Relaxed structures: In0.125Al0.875As0.8125P0.1875/AlAs0.9375P0.0625 on GaAs(001)

Each layer is strained to the substrate's lattice, and an alloy is one quasirandom cell.

A superlattice of the two layers (Al44As42In4P6), relaxed in r2SCAN:
96
Lattice="7.9917 0 0 0 7.9917 0 0 0 34.0679" pbc="T T T"
Al 0.02 4.02 0.71
Al 3.975 4.014 0.706
In 0.062 7.969 0.736
Al 3.929 7.975 0.739
As 5.99 4.111 2.085
As 5.891 7.883 2.15
As 2.003 4.005 2.166
P 2.102 7.982 2.246
Al 2.021 1.969 3.56
In 5.985 2.01 3.603
Al 2.055 6.021 3.599
Al 5.939 5.99 3.646
As 0.015 6.009 4.993
P 3.981 5.999 5.018
As 0.117 1.983 5.078
As 3.887 1.993 5.103
Al 0.024 4.014 6.425
Al 3.975 4.054 6.391
Al 3.943 7.934 6.438
Al 0.056 7.972 6.471
As 2.018 4.014 7.829
As 5.976 4.002 7.802
P 2.008 7.975 7.84
As 5.986 7.985 7.82
Al 2.02 1.965 9.189
Al 5.969 2.001 9.233
Al 2.013 6.029 9.196
Al 5.973 5.991 9.239
As 0.014 2.074 10.59
As 0.021 5.917 10.57
As 3.977 1.979 10.675
As 3.966 6.014 10.656
Al 0.034 4.015 12.07
Al 3.967 4.009 12.058
In 0.056 7.974 12.134
Al 3.937 7.98 12.12
As 5.99 4.107 13.425
As 2.009 4.001 13.536
As 5.886 7.89 13.547
P 2.109 7.985 13.629
Al 2.028 1.972 14.941
In 5.98 2.034 14.978
Al 2.063 6.016 14.972
Al 5.937 5.968 15.007
As 0.013 5.994 16.349
As 0.116 1.993 16.447
P 3.989 5.976 16.393
As 3.89 2.01 16.492
Al 0.032 4.018 17.805
Al 3.971 4.057 17.811
Al 3.984 7.927 17.786
Al 0.019 7.966 17.81
As 5.999 4.004 19.192
As 2.006 7.962 19.234
As 5.991 7.981 19.196
As 1.999 4.023 19.252
Al 2.002 1.993 20.626
Al 5.993 1.998 20.61
Al 5.999 5.991 20.626
Al 1.996 5.997 20.675
As 4.002 1.998 22.039
As 7.989 1.996 22.044
As 4.01 5.993 22.056
As 7.981 5.994 22.061
Al 4.001 0.003 23.46
Al 4 3.992 23.462
Al 7.988 3.998 23.472
Al 7.987 7.988 23.47
As 2.004 4.003 24.881
As 5.988 4.002 24.886
As 2.003 7.983 24.876
As 5.989 7.984 24.882
Al 1.996 1.995 26.279
Al 5.993 1.994 26.278
Al 2.036 5.996 26.315
Al 5.953 5.997 26.314
As 3.997 1.989 27.68
As 7.987 1.997 27.694
P 3.996 6.002 27.682
As 7.988 5.995 27.695
Al 4.001 4.035 29.032
Al 7.986 0.001 29.111
Al 7.982 3.995 29.107
Al 3.996 7.952 29.066
As 2.008 0.005 30.5
As 2.026 3.992 30.462
As 5.96 4 30.497
As 5.978 7.989 30.516
Al 2.022 2.016 31.909
Al 5.961 2.005 31.929
Al 2.015 5.977 31.876
Al 5.965 5.988 31.927
As 0.004 2.089 33.29
As 0.02 5.901 33.25
As 3.962 6.003 33.348
As 3.981 1.99 33.387
